Relaxed structures: Immm LiC(112) on P-3m1 Ag2BaS2(0001)

3 cells of LiC(112) on 4 of Ag2BaS2(0001), with [1-31] along [1-100]; the film is strained by −2.1% and −4.9% in the plane and +3.7% along its normal. The learned potential PET-MAD placed the film on the substrate, for up to three pairs of terminations. DFT then relaxed up to 6 Å on each side of the interface, with the rest of the substrate held and the rest of the film rigid, and the same atoms of each slab alone.

The interface (32 Ag, 16 Ba, 60 C, 60 Li and 32 S atoms), relaxed in r2SCAN+rVV10:
200
Lattice="0 7.5389 0 -8.7052 0 0 0 0 60.48" pbc="T T F"
Ag -6.527 1.256 6.663
Ag -2.175 1.256 6.663
Ag -8.704 5.025 6.663
Ag -4.351 5.025 6.663
S -8.704 2.513 7.136
S -4.351 2.513 7.136
S -6.528 6.282 7.136
S -2.175 6.282 7.136
Ba -8.703 0 9.065
Ba -4.35 0 9.065
Ba -6.527 3.77 9.065
Ba -2.174 3.77 9.065
S -6.526 1.255 10.908
S -2.174 1.255 10.908
S -8.703 5.025 10.908
S -4.35 5.025 10.908
Ag -4.353 2.513 11.792
Ag 0 2.513 11.792
Ag -6.529 6.282 11.792
Ag -2.176 6.282 11.792
Ag -6.529 1.256 13.572
Ag -2.176 1.256 13.572
Ag -4.353 5.026 13.572
Ag 0 5.026 13.572
S -4.353 2.513 14.44
S 0 2.513 14.44
S -6.529 6.282 14.44
S -2.176 6.282 14.44
Ba -4.353 0 16.283
Ba 0 0 16.283
Ba -6.529 3.77 16.283
Ba -2.176 3.77 16.283
S -6.529 1.256 18.126
S -2.176 1.256 18.126
S -4.353 5.026 18.126
S 0 5.026 18.126
Ag -4.353 2.513 18.994
Ag 0 2.513 18.994
Ag -6.529 6.282 18.994
Ag -2.176 6.282 18.994
Ag -6.529 1.256 20.775
Ag -2.176 1.256 20.775
Ag -4.353 5.026 20.775
Ag 0 5.026 20.775
S -4.353 2.513 21.643
S 0 2.513 21.643
S -6.529 6.282 21.643
S -2.176 6.282 21.643
Ba -4.353 0 23.486
Ba 0 0 23.486
Ba -6.529 3.77 23.486
Ba -2.176 3.77 23.486
S -6.529 1.256 25.329
S -2.176 1.256 25.329
S -4.353 5.026 25.329
S 0 5.026 25.329
Ag -4.353 2.513 26.197
Ag 0 2.513 26.197
Ag -6.529 6.282 26.197
Ag -2.176 6.282 26.197
Ag -6.529 1.256 27.977
Ag -2.176 1.256 27.977
Ag -4.353 5.026 27.977
Ag 0 5.026 27.977
S -4.347 2.531 28.84
S -2.168 6.247 28.844
S -6.539 6.311 28.83
S -0.041 2.506 28.872
Ba -4.321 0.001 30.654
Ba -6.553 3.817 30.653
Ba -0.033 7.506 30.709
Ba -2.217 3.76 30.773
S -6.489 1.275 32.282
S -4.498 5.128 32.627
S -8.702 4.921 32.684
S -2.176 1.271 32.772
Ag -4.426 2.477 33.219
Ag -8.598 2.41 33.338
Ag -2.253 6.281 33.311
Ag -6.64 6.418 33.439
C -7.76 0.066 35.092
Li -8.695 5.622 35.21
Li -5.64 0.778 35.266
Li -1.386 0.705 35.355
C -4.941 2.725 35.36
Li -2.78 3.178 35.418
C -2.179 5.108 35.44
Li -4.309 5.631 35.366
C -7.919 1.244 35.498
Li -7.06 3.22 35.54
C -2.073 6.317 35.749
C -5.029 3.763 36.041
C -5.004 7.017 36.89
C -2.091 1.904 37.043
C -7.929 4.419 37.043
Li -8.653 2.381 37.32
Li -2.823 7.444 37.399
Li -7.294 7.453 37.418
Li -1.463 4.917 37.54
Li -5.72 5.029 37.527
Li -4.345 2.393 37.605
C -5.091 0.346 37.783
C -2.168 2.878 37.817
C -7.981 5.427 37.775
C -8.013 1.108 39.101
C -2.215 6.106 39.192
C -5.118 3.564 39.268
Li -5.826 1.553 39.444
Li -0.004 6.631 39.419
Li -2.915 4.099 39.451
Li -1.53 1.657 39.561
Li -7.35 4.156 39.552
Li -4.43 6.696 39.577
C -8.062 2.155 39.778
C -5.159 4.705 39.774
C -2.254 7.207 39.777
C -5.169 0.32 41.213
C -2.267 2.833 41.213
C -8.071 5.346 41.213
Li -3.009 0.841 41.48
Li -0.107 3.354 41.48
Li -5.911 5.867 41.48
Li -7.447 0.877 41.561
Li -4.545 3.39 41.561
Li -1.643 5.903 41.561
C -5.288 1.399 41.83
C -2.386 3.912 41.83
C -8.19 6.425 41.83
C -8.154 2.005 43.239
C -5.252 4.518 43.239
C -2.35 7.031 43.239
Li -0.191 0.013 43.506
Li -5.994 2.526 43.506
Li -3.092 5.038 43.506
Li -4.628 0.049 43.587
Li -1.726 2.562 43.587
Li -7.53 5.075 43.587
C -2.47 0.57 43.856
C -8.273 3.083 43.856
C -5.371 5.596 43.856
C -5.335 1.176 45.265
C -2.434 3.689 45.265
C -8.237 6.202 45.265
Li -3.176 1.697 45.532
Li -0.274 4.21 45.532
Li -6.077 6.723 45.532
Li -7.613 1.733 45.612
Li -4.711 4.246 45.612
Li -1.81 6.759 45.612
C -5.455 2.255 45.882
C -2.553 4.768 45.882
C -8.356 7.281 45.882
C -2.517 0.348 47.291
C -8.32 2.861 47.291
C -5.419 5.374 47.291
Li -4.795 0.905 47.638
Li -0.357 0.869 47.558
Li -6.161 3.381 47.558
Li -1.893 3.418 47.638
Li -7.697 5.931 47.638
Li -3.259 5.894 47.558
C -2.636 1.426 47.907
C -8.44 3.939 47.907
C -5.538 6.452 47.907
C -5.551 2.11 49.317
C -2.649 4.623 49.317
C -8.453 7.136 49.317
Li -6.275 0.108 49.559
Li -3.374 2.621 49.559
Li -0.472 5.134 49.559
Li -1.993 0.188 49.676
Li -7.796 2.701 49.676
Li -4.894 5.214 49.676
C -8.509 0.682 49.927
C -5.607 3.195 49.927
C -2.706 5.708 49.927
C -2.735 1.408 51.31
C -8.538 3.921 51.31
C -5.636 6.434 51.31
Li -0.547 1.887 51.612
Li -6.35 4.4 51.612
Li -3.449 6.913 51.612
Li -4.998 1.912 51.711
Li -2.096 4.425 51.711
Li -7.9 6.938 51.711
C -2.834 2.41 52.041
C -8.637 4.923 52.041
C -5.735 7.436 52.041
C -8.662 0.547 53.402
C -5.76 3.06 53.402
C -2.858 5.573 53.402
Li -6.606 1.175 53.532
Li -3.704 3.688 53.532
Li -0.802 6.201 53.532
Li -2.107 1.085 53.695
Li -7.911 3.598 53.695
Li -5.009 6.111 53.695
C -0.009 1.712 53.84
C -5.812 4.226 53.84
C -2.911 6.738 53.84

The strained slab of Immm LiC(112) alone (60 C and 60 Li atoms), relaxed in r2SCAN+rVV10:
120
Lattice="0 7.5389 0 -8.7052 0 0 0 0 32" pbc="T T F"
C -7.886 0.097 6.718
C -4.985 2.61 6.718
C -2.083 5.122 6.719
Li -5.746 0.715 6.847
Li -2.844 3.228 6.848
Li -8.647 5.741 6.848
Li -1.269 0.636 7.035
Li -7.073 3.148 7.035
Li -4.171 5.662 7.034
C -7.899 1.262 7.165
C -4.997 3.776 7.165
C -2.095 6.289 7.163
C -2.12 1.917 8.517
C -7.924 4.431 8.516
C -5.022 6.944 8.515
Li -8.658 2.42 8.846
Li -5.757 4.933 8.846
Li -2.855 7.445 8.845
Li -1.507 4.949 8.95
Li -4.409 2.436 8.95
Li -7.311 7.463 8.95
C -5.115 0.412 9.244
C -2.214 2.925 9.244
C -8.017 5.439 9.244
C -8.053 1.112 10.63
C -5.151 3.625 10.63
C -2.249 6.138 10.629
Li -5.856 1.619 10.88
Li -2.954 4.133 10.879
Li -0.052 6.646 10.879
Li -1.575 1.685 11.003
Li -7.378 4.198 11.003
Li -4.476 6.711 11.003
C -8.1 2.207 11.226
C -5.198 4.72 11.226
C -2.296 7.232 11.226
C -5.216 0.363 12.65
C -2.314 2.876 12.65
C -8.117 5.388 12.65
Li -3.056 0.883 12.917
Li -0.154 3.396 12.917
Li -5.958 5.909 12.917
Li -7.493 0.92 12.998
Li -4.592 3.433 12.998
Li -1.69 5.946 12.998
C -5.335 1.441 13.267
C -2.433 3.954 13.267
C -8.236 6.467 13.267
C -8.201 2.047 14.676
C -5.299 4.56 14.676
C -2.397 7.073 14.676
Li -0.237 0.055 14.943
Li -6.041 2.568 14.943
Li -3.139 5.081 14.943
Li -4.675 0.091 15.024
Li -1.773 2.604 15.024
Li -7.577 5.117 15.024
C -2.516 0.612 15.293
C -8.32 3.125 15.293
C -5.418 5.638 15.293
C -5.382 1.218 16.702
C -2.481 3.732 16.702
C -8.284 6.244 16.702
Li -3.223 1.739 16.969
Li -7.66 1.776 17.049
Li -4.758 4.289 17.049
Li -0.321 4.252 16.969
Li -6.124 6.765 16.969
Li -1.857 6.802 17.049
C -5.502 2.297 17.319
C -2.6 4.81 17.319
C -8.403 7.323 17.319
C -2.564 0.39 18.728
C -8.367 2.903 18.728
C -5.466 5.416 18.728
Li -0.404 0.911 18.995
Li -6.207 3.424 18.995
Li -3.306 5.937 18.995
Li -4.842 0.947 19.075
Li -1.94 3.46 19.075
Li -7.743 5.973 19.075
C -2.683 1.468 19.344
C -8.486 3.981 19.344
C -5.585 6.494 19.344
C -5.598 2.153 20.754
C -2.696 4.666 20.754
C -8.499 7.179 20.754
Li -6.322 0.151 20.996
Li -3.421 2.664 20.996
Li -0.519 5.177 20.996
Li -2.039 0.23 21.113
Li -7.843 2.743 21.113
Li -4.941 5.256 21.113
C -8.556 0.724 21.364
C -5.654 3.237 21.364
C -2.753 5.75 21.364
C -2.781 1.45 22.747
C -8.585 3.963 22.747
C -5.683 6.476 22.747
Li -0.594 1.929 23.049
Li -6.397 4.442 23.049
Li -3.496 6.955 23.049
Li -5.045 1.954 23.148
Li -2.143 4.467 23.148
Li -7.947 6.98 23.148
C -2.881 2.453 23.478
C -8.684 4.965 23.478
C -5.782 7.479 23.478
C -0.003 0.59 24.839
C -5.807 3.103 24.839
C -2.905 5.616 24.839
Li -6.653 1.217 24.969
Li -3.751 3.73 24.969
Li -0.849 6.243 24.969
Li -2.154 1.127 25.132
Li -7.958 3.64 25.132
Li -5.056 6.153 25.132
C -0.056 1.755 25.277
C -5.859 4.268 25.277
C -2.958 6.781 25.277
